Relaxed structures from a DFT study of these cases:
- an O vacancy with added N near the interface of amorphous HfO2 on amorphous In2O3
- an O vacancy near the interface of amorphous HfO2 on amorphous In2O3

They can include metastable forms and reference structures, such as a clean host or a free molecule. Learned potentials proposed many of the starting structures, and made any amorphous part.

A periodic cell (Hf40In52NO157, charge -1), relaxed in r2SCAN:
250
Lattice="11 0 0 0 11 0 0 0 26.2338" pbc="T T T"
O 10.875 9.507 0.016
Hf 7.699 8.144 0.202
Hf 5.66 5.447 0.337
O 9.512 7.16 0.264
O 5.808 9.457 0.284
O 10.984 4.592 0.421
In 1.834 5.695 0.497
O 3.949 6.407 0.503
In 9.816 0.241 0.63
O 1.051 0.85 0.571
O 7.713 0.897 0.746
O 2.71 3.686 0.988
O 2.769 9.689 1.097
In 5.712 0.337 1.404
In 0.753 2.926 1.426
In 4.255 8.267 1.362
O 3.767 1.279 1.598
O 6.571 7.121 1.635
O 8.658 9.359 1.657
O 9.895 1.991 1.898
In 10.732 8.308 1.877
O 1.538 7.226 2.039
In 7.912 2.858 2.057
O 5.59 4.579 2.126
In 2.111 0.151 2.447
O 6.089 2.002 2.659
In 4.181 3.061 2.709
O 1.011 4.74 2.915
O 8.247 4.689 3.092
O 0.206 10.16 3.066
O 5.636 10.163 3.245
O 1.363 1.947 3.295
In 7.5 9.167 3.329
O 4.265 7.491 3.353
In 6.489 5.93 3.463
In 10.155 5.324 3.631
O 10.027 7.444 3.723
In 2.362 6.414 3.762
In 10.283 1.409 3.92
O 8.244 1.96 4.095
O 3.495 4.504 4.182
O 7.155 7.571 4.506
O 2.686 10.538 4.492
In 6.338 0.921 4.578
O 4.332 1.986 4.655
In 1.565 3.592 4.679
O 10.419 3.398 4.765
In 4.249 9.024 4.83
O 7.911 10.4 4.945
In 0.804 9.563 5.036
O 2.253 8.013 5.254
O 6.408 4.996 5.42
In 8.29 3.571 5.491
O 1.253 5.573 5.568
In 8.954 7.507 5.647
O 10.721 0.441 5.691
O 9.234 5.479 5.688
In 4.796 3.693 5.824
In 3.202 0.842 6.134
O 6.683 2.374 6.215
O 5.106 10.67 6.157
O 1.829 2.526 6.444
O 10.379 8.858 6.465
O 4.629 7.893 6.622
In 9.005 10.519 6.669
In 10.749 4.914 7.042
In 2.62 6.696 6.976
O 4.176 5.173 7.236
In 6.019 6.312 7.16
O 7.592 7.865 7.199
O 9.626 3.065 7.41
In 0.328 1.553 7.539
O 4.21 2.307 7.47
O 1.889 10.854 7.592
In 6.005 1.331 7.868
In 5.737 9.295 7.878
O 1.577 4.987 8.128
O 7.412 10.737 8.069
O 10.099 6.443 8.329
O 10.136 0.058 8.401
In 2.961 3.567 8.554
O 7.283 5.114 8.58
O 1.709 7.656 8.565
In 0.375 9.219 8.594
O 4.711 10.907 8.994
In 8.277 7.13 9.097
O 5.932 7.599 9.109
In 8.696 3.445 9.327
O 1.51 2.111 9.364
In 2.667 0.286 9.591
O 6.621 2.346 9.594
In 0.73 6.019 9.731
O 9.566 8.824 9.706
O 10.476 4.29 9.928
In 8.631 10.761 10.007
O 4.044 4.158 10.183
In 6.036 4.45 10.169
O 1.367 9.923 10.435
O 9.322 1.759 10.615
O 6.691 9.968 10.813
In 5.593 0.769 10.852
In 0.349 2.829 11.097
O 7.913 7.262 11.184
In 5.688 7.958 11.173
O 3.614 1.077 11.316
O 7.846 4.229 11.262
O 3.573 7.4 11.255
O 0.463 7.135 11.446
O 1.66 4.715 11.508
O 5.737 5.845 11.739
In 9.686 8.224 11.837
In 2.003 8.572 11.899
In 3.65 5.386 11.967
O 9.042 10.241 12.077
In 8.294 2.563 12.414
O 6.741 1.169 12.486
O 0.963 1.569 12.766
O 10.224 3.647 12.84
In 7.677 5.799 12.753
In 0.213 5.476 12.947
In 3.042 2.167 13.016
O 4.42 3.664 13.123
O 5.842 8.673 13.174
In 7.197 10.245 13.235
O 0.245 9.002 13.343
O 9.492 6.745 13.395
In 10.425 10.905 13.457
O 3.127 9.043 13.582
O 9.275 1.567 14.018
O 7.216 3.544 14.117
O 3.998 6.074 14.144
O 1.554 3.97 14.23
O 3.623 0.983 14.593
Hf 0.141 2.627 14.617
O 6.708 6.06 14.576
O 0.805 6.487 14.682
Hf 4.557 8.107 14.744
O 8.854 9.371 14.704
Hf 5.383 4.359 14.786
In 2.259 10.354 14.927
O 6.91 0.382 15.122
O 0.516 0.495 15.171
Hf 10.531 8.039 15.195
Hf 2.419 5.541 15.501
Hf 7.938 2.251 15.589
O 9.694 3.658 15.618
O 6.257 8.473 15.816
O 3.586 3.903 15.93
O 1.254 8.779 15.876
O 3.975 9.765 16.045
Hf 4.925 0.641 16.165
O 5.898 2.651 16.209
O 9.256 6.564 16.239
O 3.352 7.208 16.297
Hf 7.188 6.87 16.438
Hf 8.096 10.128 16.5
O 9.126 0.908 16.597
O 0.891 2.399 16.592
O 5.701 5.402 16.694
O 10.098 9.579 16.988
Hf 9.415 4.758 17.26
O 1.594 5.04 17.271
Hf 0.084 0.682 17.422
O 8.027 3.28 17.437
O 6.255 10.759 17.449
O 3.622 1.196 17.565
Hf 2.528 3.175 17.614
Hf 2.33 8.354 17.626
O 7.915 8.413 17.734
Hf 6.224 4.019 17.973
O 1.517 10.336 18.021
O 0.478 7.473 18.075
O 7.658 5.648 18.226
O 4.386 3.435 18.541
O 10.55 4.424 18.797
Hf 9.893 8.66 18.836
O 8.415 10.448 18.85
O 1.508 1.727 18.946
O 10.102 1.541 19.059
Hf 6.525 9.763 19.135
N 2.961 6.681 19.158
O 3.439 9.241 19.159
Hf 1.153 5.903 19.337
Hf 2.955 0.249 19.35
O 5.887 7.895 19.361
O 2.131 3.982 19.606
O 9.012 7.226 19.917
O 5.044 10.987 19.857
Hf 0.234 2.96 20.116
O 6.133 4.473 20.052
Hf 7.123 6.422 20.178
O 10.436 9.951 20.291
Hf 3.993 7.714 20.419
Hf 8.943 0.626 20.453
Hf 4.079 3.696 20.504
O 7.224 1.847 20.642
O 0.424 7.498 20.625
O 3.611 1.771 20.848
O 7.148 10.274 21.1
O 0.259 4.95 21.192
O 1.922 10.778 21.196
O 8.411 5.171 21.298
O 9.593 2.516 21.354
O 5.446 6.633 21.445
Hf 5.639 0.847 21.564
Hf 0.821 9.147 21.728
Hf 9.876 6.569 21.826
Hf 7.447 3.536 21.851
O 3.179 4.772 21.947
O 1.084 2.508 21.995
O 7.771 7.625 22.007
O 2.734 8.097 21.984
O 5.369 2.906 22.155
O 9.305 0.158 22.416
O 9.986 8.554 22.657
O 4.264 10.947 22.726
Hf 2.47 1.093 22.794
Hf 8.038 9.576 22.893
Hf 1.299 4.478 22.988
O 6.443 4.822 23.22
O 0.659 6.508 23.178
Hf 10.235 1.82 23.291
Hf 6.41 6.845 23.324
O 8.209 2.826 23.54
O 6.785 0.364 23.564
Hf 4.417 4.432 23.6
O 6.149 8.873 23.653
O 0.811 0.627 23.817
O 3.001 2.846 23.8
O 1.14 9.075 23.811
O 9.246 6.294 23.907
O 4.498 6.485 23.887
Hf 2.593 7.348 23.944
O 10.76 3.688 24.015
O 2.479 5.253 24.496
Hf 5.014 10.332 24.537
Hf 10.463 7.888 24.678
O 8.583 9.049 24.817
O 3.133 0.458 24.858
O 3.507 8.936 24.898
O 9.363 1.182 25.049
Hf 7.423 1.792 25.106
In 9.398 4.764 25.335
O 6.856 6.6 25.371
O 4.976 3.899 25.489
Hf 1.769 10.119 25.539
O 5.473 1.142 25.611
O 1.276 7.392 25.588
In 3.543 2.263 25.869
O 7.786 3.669 26.218

A periodic cell (Hf40In52NO157, net moment 1 μB), relaxed in r2SCAN:
250
Lattice="11 0 0 0 11 0 0 0 26.2338" pbc="T T T"
O 10.881 9.498 0.009
Hf 7.712 8.147 0.212
Hf 5.59 5.487 0.332
O 9.522 7.153 0.261
O 5.833 9.473 0.257
O 10.993 4.583 0.406
O 3.898 6.457 0.513
In 9.834 0.241 0.631
O 1.063 0.84 0.569
In 1.81 5.708 0.567
O 7.73 0.88 0.743
O 2.718 3.692 0.984
O 2.791 9.688 1.109
In 5.726 0.35 1.391
In 0.763 2.921 1.419
In 4.308 8.296 1.411
O 3.778 1.284 1.59
O 6.507 7.18 1.639
O 8.664 9.342 1.667
O 9.903 1.992 1.891
In 10.722 8.326 1.898
In 7.927 2.872 2.048
O 5.575 4.609 2.109
O 1.516 7.252 2.074
In 2.122 0.155 2.452
O 6.098 2.021 2.641
In 4.185 3.071 2.702
O 1.014 4.756 2.897
O 8.257 4.732 3.018
O 0.199 10.184 3.064
O 5.625 10.165 3.221
O 1.371 1.956 3.289
In 7.488 9.176 3.336
O 4.253 7.499 3.387
In 6.5 5.934 3.455
In 10.152 5.333 3.621
O 10.031 7.455 3.743
In 2.357 6.434 3.786
In 10.284 1.421 3.915
O 8.244 1.994 4.09
O 3.497 4.507 4.178
O 7.159 7.572 4.504
O 2.676 10.551 4.497
In 6.336 0.941 4.568
O 4.342 1.989 4.648
In 1.569 3.602 4.669
O 10.425 3.413 4.756
In 4.232 9.036 4.852
O 7.898 10.428 4.936
In 0.789 9.577 5.036
O 2.239 8.035 5.278
O 6.415 4.994 5.411
In 8.297 3.568 5.52
O 1.262 5.582 5.566
O 10.711 0.457 5.69
O 9.229 5.48 5.676
In 8.955 7.51 5.655
In 4.797 3.7 5.818
In 3.198 0.855 6.134
O 6.685 2.371 6.223
O 5.094 10.67 6.159
O 1.828 2.541 6.441
O 10.365 8.879 6.47
O 4.617 7.894 6.636
In 8.99 10.536 6.665
In 10.753 4.931 7.029
In 2.621 6.715 6.991
In 6.017 6.317 7.15
O 4.176 5.178 7.235
O 7.58 7.873 7.192
O 9.627 3.085 7.413
In 0.326 1.567 7.533
O 4.207 2.316 7.466
O 1.88 10.872 7.602
In 5.998 1.34 7.877
In 5.723 9.303 7.882
O 1.572 5.009 8.131
O 7.401 10.741 8.074
O 10.088 6.463 8.306
O 10.122 0.082 8.397
In 2.962 3.588 8.541
O 7.28 5.122 8.582
O 1.702 7.683 8.576
In 0.369 9.249 8.587
O 4.703 10.921 9.007
In 8.268 7.145 9.091
O 5.933 7.612 9.114
In 8.691 3.463 9.328
O 1.506 2.136 9.36
In 2.658 0.31 9.599
O 6.621 2.354 9.603
In 0.712 6.052 9.718
O 9.559 8.839 9.698
O 10.454 4.334 9.941
In 8.621 10.779 9.996
O 4.038 4.164 10.183
In 6.03 4.46 10.168
O 1.344 9.957 10.452
O 9.327 1.778 10.618
O 6.686 9.978 10.836
In 5.584 0.781 10.864
In 0.352 2.868 11.078
O 7.91 7.277 11.182
In 5.68 7.973 11.174
O 3.605 1.086 11.334
O 7.837 4.242 11.273
O 3.567 7.416 11.265
O 0.456 7.153 11.447
O 1.655 4.731 11.508
O 5.729 5.86 11.737
In 9.678 8.245 11.822
In 1.998 8.59 11.891
In 3.645 5.395 11.957
O 9.043 10.264 12.066
In 8.284 2.571 12.41
O 6.734 1.176 12.499
O 0.96 1.585 12.737
In 7.668 5.822 12.743
O 10.226 3.66 12.845
In 0.205 5.494 12.932
In 3.045 2.18 13.032
O 4.424 3.676 13.124
O 5.825 8.673 13.187
In 7.2 10.242 13.225
O 0.218 9.035 13.329
In 10.504 10.985 13.32
O 9.487 6.769 13.396
O 3.108 9.064 13.59
O 9.272 1.563 14.005
O 7.206 3.536 14.131
O 3.984 6.08 14.145
O 1.574 3.949 14.22
O 3.619 0.986 14.614
Hf 0.128 2.645 14.605
O 6.705 6.055 14.575
O 0.781 6.469 14.69
Hf 4.529 8.103 14.731
O 8.756 9.303 14.693
Hf 5.38 4.353 14.788
In 2.234 10.376 14.928
O 6.891 0.379 15.13
O 0.496 0.52 15.139
Hf 10.475 8.048 15.145
Hf 2.407 5.532 15.49
Hf 7.926 2.238 15.579
O 9.688 3.663 15.613
O 6.194 8.459 15.848
O 1.222 8.772 15.832
O 3.581 3.897 15.936
O 3.904 9.757 16.109
Hf 4.913 0.635 16.186
O 5.89 2.643 16.224
O 9.241 6.568 16.251
O 3.34 7.192 16.299
Hf 7.161 6.866 16.428
Hf 8.079 10.119 16.472
O 9.122 0.889 16.583
O 0.887 2.421 16.598
O 5.695 5.396 16.7
O 10.07 9.517 16.923
Hf 9.402 4.758 17.247
O 1.626 5.069 17.3
Hf 0.075 0.715 17.389
O 8.03 3.272 17.43
Hf 2.302 8.403 17.537
O 6.253 10.757 17.465
O 3.652 1.209 17.611
Hf 2.542 3.178 17.624
O 7.87 8.409 17.756
O 1.534 10.392 17.922
Hf 6.231 4.012 17.975
O 0.516 7.507 18.122
O 7.652 5.644 18.227
O 4.386 3.476 18.552
O 10.556 4.425 18.785
Hf 9.863 8.665 18.793
O 8.455 10.436 18.823
O 1.526 1.742 18.966
O 10.115 1.537 19.05
Hf 6.562 9.73 19.12
N 2.976 6.661 19.17
O 3.223 9.151 19.274
Hf 2.93 0.216 19.36
Hf 1.063 5.867 19.351
O 5.862 7.883 19.383
O 2.148 4.019 19.61
O 9.082 7.18 19.899
O 4.995 10.82 19.89
Hf 0.244 2.942 20.13
O 6.148 4.464 20.065
Hf 7.165 6.405 20.185
O 10.464 9.898 20.265
Hf 8.954 0.61 20.44
Hf 4.107 3.649 20.528
Hf 4.055 7.706 20.508
O 7.219 1.81 20.607
O 0.525 7.429 20.677
O 3.647 1.724 20.818
O 7.183 10.25 21.071
O 0.253 4.922 21.189
O 1.907 10.782 21.212
O 9.595 2.496 21.341
O 8.422 5.15 21.299
O 5.478 6.629 21.471
Hf 5.646 0.787 21.557
Hf 0.846 9.123 21.729
Hf 7.456 3.499 21.832
O 3.213 4.759 21.941
Hf 9.894 6.547 21.851
O 1.102 2.495 21.988
O 7.797 7.608 21.98
O 2.792 8.07 22.034
O 5.386 2.859 22.152
O 9.331 0.133 22.393
O 10.013 8.536 22.648
O 4.262 10.923 22.725
Hf 2.478 1.073 22.813
Hf 8.052 9.564 22.885
Hf 1.32 4.46 23.006
O 6.461 4.79 23.2
O 0.643 6.466 23.218
Hf 10.239 1.799 23.291
Hf 6.495 6.807 23.366
O 6.79 0.329 23.524
O 8.216 2.781 23.513
Hf 4.439 4.419 23.608
O 6.162 8.838 23.63
O 0.82 0.616 23.826
O 3.005 2.84 23.797
O 1.163 9.05 23.816
O 9.199 6.292 23.896
O 4.566 6.459 23.939
O 10.761 3.675 24
Hf 2.63 7.325 23.998
O 2.512 5.241 24.487
Hf 5.035 10.309 24.536
Hf 10.479 7.88 24.687
O 8.583 9.024 24.805
O 3.147 0.444 24.862
O 3.529 8.924 24.912
O 9.371 1.142 25.03
Hf 7.44 1.781 25.108
In 9.405 4.763 25.333
O 6.888 6.568 25.407
O 4.985 3.898 25.499
O 5.492 1.137 25.585
O 1.286 7.378 25.604
Hf 1.787 10.105 25.556
In 3.553 2.257 25.869
O 7.835 3.612 26.188

A periodic cell (Hf40In52NO157, net moment 1 μB), relaxed in r2SCAN:
250
Lattice="11 0 0 0 11 0 0 0 26.2338" pbc="T T T"
O 10.892 9.492 0.006
O 9.542 7.123 0.248
Hf 7.73 8.148 0.213
Hf 5.596 5.461 0.311
O 5.871 9.482 0.251
O 0.025 4.583 0.391
In 1.835 5.707 0.548
O 3.917 6.455 0.521
O 1.095 0.83 0.577
In 9.877 0.246 0.651
O 7.757 0.869 0.791
O 2.735 3.682 1
O 2.825 9.666 1.122
In 5.733 0.351 1.401
In 0.777 2.928 1.43
In 4.36 8.286 1.423
O 3.784 1.272 1.607
O 6.509 7.211 1.655
O 8.691 9.318 1.672
O 9.924 2.006 1.903
In 10.736 8.311 1.892
In 7.934 2.872 2.052
O 5.584 4.609 2.101
O 1.519 7.23 2.075
In 2.136 0.146 2.455
O 6.102 2.024 2.654
In 4.192 3.071 2.701
O 1.007 4.74 2.908
O 8.251 4.721 3.066
O 0.21 10.176 3.051
O 5.624 10.152 3.219
O 1.379 1.948 3.302
In 7.49 9.167 3.327
O 4.27 7.478 3.404
In 6.479 5.944 3.456
In 10.156 5.337 3.634
In 2.365 6.425 3.784
O 10.05 7.459 3.755
In 10.295 1.433 3.924
O 8.253 1.984 4.095
O 3.502 4.505 4.179
O 7.166 7.57 4.507
O 2.677 10.543 4.504
In 6.338 0.938 4.571
O 4.34 1.986 4.654
In 1.577 3.598 4.672
O 10.43 3.417 4.786
In 4.232 9.031 4.852
O 7.89 10.419 4.937
In 0.783 9.565 5.022
O 2.237 8.03 5.274
O 6.404 5.001 5.415
In 8.283 3.583 5.497
O 1.267 5.58 5.567
O 10.715 0.452 5.69
O 9.222 5.486 5.682
In 8.954 7.515 5.659
In 4.794 3.698 5.821
In 3.196 0.853 6.136
O 6.686 2.376 6.222
O 5.094 10.67 6.164
O 1.832 2.544 6.449
O 10.365 8.884 6.472
O 4.61 7.896 6.641
In 8.988 10.542 6.66
In 10.751 4.922 7.015
In 2.614 6.716 6.99
In 6.011 6.321 7.149
O 4.168 5.179 7.237
O 7.573 7.88 7.192
O 9.626 3.087 7.426
In 0.32 1.575 7.531
O 4.207 2.316 7.471
O 1.877 10.879 7.609
In 5.999 1.347 7.879
In 5.72 9.31 7.878
O 1.56 5.008 8.134
O 7.4 10.747 8.078
O 10.076 6.454 8.296
O 10.115 0.091 8.394
In 2.957 3.593 8.537
O 7.274 5.13 8.587
O 1.692 7.687 8.574
In 0.372 9.265 8.572
O 4.7 10.929 9.014
In 8.264 7.151 9.085
O 5.932 7.622 9.113
In 8.689 3.477 9.33
O 1.496 2.148 9.361
In 2.654 0.328 9.6
O 6.619 2.362 9.607
In 0.692 6.059 9.706
O 9.56 8.845 9.688
O 10.44 4.354 9.973
In 8.617 10.789 9.991
O 4.033 4.174 10.179
In 6.024 4.465 10.17
O 1.337 9.969 10.441
O 9.323 1.79 10.624
O 6.672 9.986 10.848
In 5.571 0.795 10.866
In 0.345 2.873 11.079
O 7.915 7.289 11.181
In 5.673 7.985 11.166
O 3.592 1.11 11.338
O 7.827 4.25 11.283
O 3.563 7.422 11.255
O 0.459 7.14 11.447
O 1.662 4.714 11.532
O 5.726 5.878 11.731
In 9.685 8.258 11.803
In 3.644 5.408 11.95
In 1.99 8.595 11.864
O 9.03 10.278 12.057
In 8.273 2.577 12.414
O 6.72 1.186 12.502
O 0.954 1.591 12.738
In 7.669 5.84 12.735
O 10.218 3.673 12.859
In 0.222 5.498 12.945
In 3.031 2.23 13.026
O 4.435 3.7 13.11
O 5.82 8.666 13.189
In 7.186 10.248 13.21
O 0.2 9.045 13.281
In 10.489 10.995 13.316
O 9.499 6.784 13.399
O 3.111 9.078 13.556
O 9.258 1.566 14.008
O 7.196 3.514 14.146
O 1.577 3.947 14.231
O 3.966 6.092 14.164
O 3.647 1.014 14.591
Hf 0.108 2.663 14.6
O 6.707 6.044 14.564
O 0.775 6.439 14.743
Hf 4.519 8.103 14.714
O 8.731 9.291 14.672
Hf 5.384 4.335 14.79
In 2.235 10.44 14.83
O 6.883 0.361 15.13
O 0.492 0.555 15.136
Hf 10.434 8.031 15.109
Hf 2.428 5.516 15.525
Hf 7.92 2.226 15.592
O 9.666 3.663 15.624
O 1.187 8.83 15.708
O 6.167 8.451 15.844
O 3.573 3.86 15.915
O 3.856 9.766 16.083
Hf 4.919 0.636 16.183
O 5.887 2.622 16.227
O 9.235 6.563 16.253
O 3.348 7.193 16.344
Hf 7.151 6.858 16.422
Hf 8.073 10.086 16.466
O 9.112 0.854 16.585
O 0.853 2.467 16.608
O 5.69 5.388 16.687
O 10.05 9.419 16.9
Hf 9.39 4.761 17.269
Hf 0.055 0.765 17.399
O 8.027 3.257 17.446
O 1.775 5.096 17.403
Hf 2.262 8.532 17.372
O 6.263 10.752 17.472
O 3.629 1.193 17.595
Hf 2.553 3.11 17.637
O 7.831 8.395 17.758
O 1.523 10.421 17.84
Hf 6.234 4.018 17.979
O 0.667 7.492 18.149
O 7.658 5.647 18.21
O 4.387 3.471 18.509
O 10.591 4.462 18.779
Hf 9.922 8.642 18.8
O 1.442 1.642 18.938
O 8.488 10.383 18.852
O 10.037 1.567 19.04
Hf 6.579 9.699 19.116
O 3.134 8.975 19.215
Hf 2.869 0.153 19.339
Hf 1.182 5.815 19.383
O 5.845 7.868 19.392
O 2.057 3.844 19.62
N 3.298 6.021 19.748
O 4.906 10.742 19.794
O 9.108 7.174 19.88
O 6.14 4.528 20.024
Hf 0.204 2.923 20.132
Hf 7.174 6.42 20.189
O 10.557 9.89 20.227
Hf 8.889 0.636 20.446
Hf 4.05 3.885 20.447
O 7.175 1.851 20.559
Hf 4.084 7.69 20.56
O 3.645 1.772 20.671
O 0.566 7.392 20.689
O 7.113 10.319 21.07
O 0.262 4.907 21.191
O 1.99 10.747 21.227
Hf 5.47 0.921 21.319
O 9.55 2.507 21.348
O 8.409 5.152 21.305
O 5.535 6.636 21.53
Hf 0.872 9.094 21.723
Hf 7.428 3.511 21.847
Hf 9.902 6.545 21.845
O 1.065 2.466 22.003
O 5.31 2.968 22.049
O 3.127 4.787 22.006
O 7.826 7.623 21.958
O 2.827 8.058 22.07
O 9.327 0.127 22.36
O 10.042 8.537 22.633
O 4.385 0.075 22.736
Hf 2.466 1.081 22.827
Hf 8.033 9.583 22.898
Hf 1.288 4.456 23.047
O 6.481 4.76 23.249
Hf 10.224 1.791 23.296
O 0.618 6.451 23.254
Hf 6.563 6.789 23.379
O 8.15 2.692 23.49
Hf 4.439 4.409 23.602
O 6.144 8.799 23.604
O 6.952 0.183 23.804
O 0.817 0.602 23.817
O 2.982 2.838 23.811
O 1.19 9.039 23.813
O 9.16 6.295 23.874
O 10.694 3.678 23.996
O 4.603 6.425 23.973
Hf 2.673 7.315 24.025
O 2.497 5.238 24.53
Hf 5.091 10.317 24.538
Hf 10.497 7.877 24.67
O 3.155 0.415 24.844
O 8.603 8.974 24.787
O 3.571 8.913 24.912
O 9.424 1.179 25.072
Hf 7.46 1.738 25.143
In 9.394 4.807 25.372
O 6.913 6.556 25.436
O 4.962 3.886 25.494
O 5.48 1.163 25.618
O 1.32 7.413 25.615
Hf 1.82 10.062 25.569
In 3.544 2.232 25.878
O 7.833 3.639 26.213

A periodic cell (Hf40In52NO157, charge +2, net moment 1 μB), relaxed in r2SCAN:
250
Lattice="11 0 0 0 11 0 0 0 26.2338" pbc="T T T"
O 10.86 9.449 0.016
Hf 7.724 8.096 0.231
Hf 5.564 5.462 0.345
O 9.524 7.134 0.307
O 5.835 9.45 0.253
O 10.984 4.511 0.434
In 1.832 5.602 0.518
In 9.785 0.182 0.62
O 1.05 0.754 0.567
O 3.871 6.421 0.57
O 7.716 0.845 0.716
O 2.707 3.622 0.977
O 2.712 9.545 1.19
In 0.75 2.78 1.279
In 5.749 0.323 1.395
In 4.37 8.277 1.43
O 3.789 1.222 1.586
O 6.46 7.176 1.64
O 8.634 9.342 1.678
O 9.882 1.937 1.866
In 10.658 8.358 1.923
In 7.929 2.888 2.048
O 5.577 4.58 2.117
O 1.475 7.196 2.09
In 2.127 0.138 2.465
O 6.115 1.996 2.633
In 4.186 3.032 2.701
O 1.081 5.065 2.846
O 8.268 4.798 2.902
O 0.203 10.189 3.068
O 1.391 2.031 3.211
O 5.607 10.143 3.22
O 4.26 7.519 3.42
In 7.479 9.192 3.371
In 6.514 5.927 3.454
In 10.127 5.38 3.582
O 10.048 7.492 3.761
In 10.289 1.461 3.895
In 2.445 6.469 3.88
O 8.257 2.081 4.107
O 3.504 4.501 4.164
O 7.195 7.561 4.503
O 2.665 10.591 4.502
In 6.342 0.978 4.582
O 4.356 2.006 4.648
O 10.48 3.486 4.606
In 1.588 3.64 4.646
In 4.236 9.084 4.87
O 7.9 10.491 4.92
In 0.786 9.618 5.059
O 2.243 8.08 5.306
O 6.437 5.001 5.408
In 8.305 3.596 5.574
O 1.313 5.593 5.589
O 10.699 0.505 5.671
O 9.264 5.486 5.655
In 8.976 7.516 5.688
In 4.806 3.72 5.826
In 3.198 0.885 6.147
O 6.687 2.387 6.244
O 5.09 10.697 6.162
O 1.816 2.563 6.407
O 10.356 8.924 6.474
O 4.62 7.923 6.644
In 8.979 10.578 6.664
In 10.788 4.974 7.041
In 2.65 6.76 7.039
O 4.197 5.207 7.233
In 6.028 6.346 7.152
O 7.581 7.894 7.191
O 9.642 3.132 7.372
In 0.334 1.595 7.528
O 4.199 2.348 7.465
O 1.871 10.901 7.597
In 5.988 1.373 7.902
In 5.712 9.336 7.901
O 1.599 5.053 8.15
O 7.391 10.768 8.078
O 10.093 6.508 8.288
O 10.11 0.129 8.387
In 2.974 3.621 8.562
O 7.294 5.145 8.585
O 1.699 7.727 8.597
In 0.359 9.289 8.586
O 4.692 10.959 9.017
In 8.269 7.177 9.095
O 5.938 7.636 9.114
O 1.507 2.172 9.35
In 8.69 3.497 9.323
In 2.649 0.347 9.608
O 6.623 2.387 9.621
In 0.71 6.085 9.724
O 9.548 8.879 9.686
O 10.463 4.356 9.908
In 8.608 10.821 9.99
O 4.051 4.193 10.196
In 6.041 4.499 10.182
O 1.325 9.999 10.446
O 9.321 1.823 10.616
In 5.565 0.824 10.889
O 6.657 10.012 10.852
In 0.348 2.9 11.072
O 7.911 7.316 11.187
O 3.558 7.439 11.249
In 5.666 8.008 11.17
O 3.585 1.131 11.349
O 7.844 4.287 11.294
O 1.653 4.752 11.517
O 0.445 7.168 11.454
O 5.726 5.905 11.742
In 9.676 8.291 11.805
In 1.988 8.616 11.86
In 3.645 5.428 11.958
O 9.026 10.312 12.046
In 8.272 2.604 12.415
O 6.72 1.208 12.525
O 0.955 1.615 12.73
In 7.655 5.878 12.754
O 10.229 3.697 12.855
In 0.217 5.529 12.946
In 3.035 2.25 13.041
O 4.441 3.718 13.123
O 5.826 8.677 13.198
In 7.187 10.263 13.205
In 10.49 0.023 13.302
O 0.19 9.069 13.277
O 9.489 6.808 13.407
O 3.119 9.094 13.549
O 9.257 1.588 14.004
O 7.202 3.53 14.167
O 1.599 3.96 14.217
O 3.952 6.109 14.162
O 3.639 1.047 14.628
Hf 0.119 2.687 14.588
O 6.676 6.061 14.588
O 8.714 9.319 14.646
Hf 4.523 8.116 14.712
Hf 5.39 4.34 14.802
O 0.756 6.442 14.765
In 2.235 10.462 14.806
O 0.495 0.589 15.127
Hf 10.409 8.043 15.1
O 6.869 0.366 15.169
Hf 2.425 5.528 15.51
Hf 7.923 2.226 15.592
O 9.68 3.659 15.639
O 1.173 8.861 15.677
O 3.58 3.873 15.94
O 6.167 8.465 15.867
O 3.839 9.774 16.085
Hf 4.92 0.63 16.2
O 5.889 2.625 16.252
O 9.185 6.544 16.258
O 3.336 7.203 16.34
Hf 7.114 6.851 16.46
Hf 8.079 10.085 16.45
O 9.131 0.844 16.569
O 0.901 2.493 16.615
O 5.683 5.364 16.718
O 10.026 9.352 16.853
Hf 9.376 4.756 17.269
Hf 2.225 8.541 17.329
Hf 0.07 0.81 17.361
O 1.783 5.11 17.404
O 8.037 3.239 17.456
O 6.228 10.746 17.545
Hf 2.587 3.163 17.649
O 3.692 1.155 17.68
O 7.852 8.39 17.758
O 1.48 10.457 17.844
Hf 6.247 3.994 17.998
O 0.621 7.481 18.107
O 7.638 5.614 18.263
O 4.411 3.458 18.567
O 10.605 4.447 18.768
Hf 9.909 8.62 18.781
O 8.538 10.39 18.787
O 10.103 1.564 19.037
O 1.538 1.712 18.991
Hf 6.656 9.622 19.081
O 3.014 9.007 19.182
Hf 2.88 0.135 19.346
Hf 1.126 5.826 19.343
O 5.871 7.791 19.29
O 2.181 3.973 19.648
N 3.15 6.582 19.692
O 9.043 7.205 19.905
Hf 0.252 2.928 20.137
O 6.129 4.441 20.125
Hf 7.132 6.381 20.237
O 4.902 10.272 20.159
O 10.513 9.87 20.252
Hf 8.984 0.564 20.422
Hf 4.149 3.557 20.545
O 7.203 1.73 20.591
O 3.814 1.577 20.688
O 0.513 7.385 20.658
Hf 4.25 8.17 20.652
O 7.265 10.182 21.034
O 0.276 4.881 21.181
O 1.932 10.74 21.222
O 9.603 2.449 21.345
O 8.457 5.09 21.264
O 5.487 6.81 21.516
Hf 5.683 0.666 21.591
Hf 0.852 9.07 21.727
Hf 7.464 3.447 21.808
Hf 9.901 6.499 21.841
O 1.143 2.442 21.973
O 3.246 4.666 21.966
O 7.845 7.526 22.036
O 2.814 8.088 22.061
O 5.399 2.767 22.192
O 9.353 0.085 22.382
O 10.034 8.491 22.657
O 4.244 10.893 22.769
Hf 2.465 1.013 22.853
Hf 8.087 9.515 22.877
Hf 1.347 4.413 22.996
O 6.451 4.79 23.114
O 0.694 6.428 23.194
Hf 10.239 1.752 23.289
Hf 6.477 6.794 23.401
O 6.788 0.299 23.473
O 8.229 2.78 23.517
Hf 4.465 4.354 23.611
O 6.149 8.83 23.588
O 0.813 0.566 23.837
O 3.026 2.769 23.816
O 1.168 8.997 23.841
O 9.267 6.229 23.924
O 10.806 3.61 24.009
O 4.563 6.397 23.983
Hf 2.63 7.269 24.005
O 2.512 5.178 24.508
Hf 5.025 10.258 24.56
Hf 10.484 7.823 24.7
O 8.567 8.956 24.803
O 3.132 0.37 24.916
O 3.535 8.86 24.948
O 9.359 1.094 25.014
Hf 7.434 1.757 25.095
In 9.417 4.671 25.313
O 6.893 6.521 25.427
O 5.012 3.854 25.51
O 5.495 1.095 25.564
O 1.287 7.313 25.628
Hf 1.787 10.018 25.59
In 3.59 2.203 25.867
O 7.847 3.558 26.179
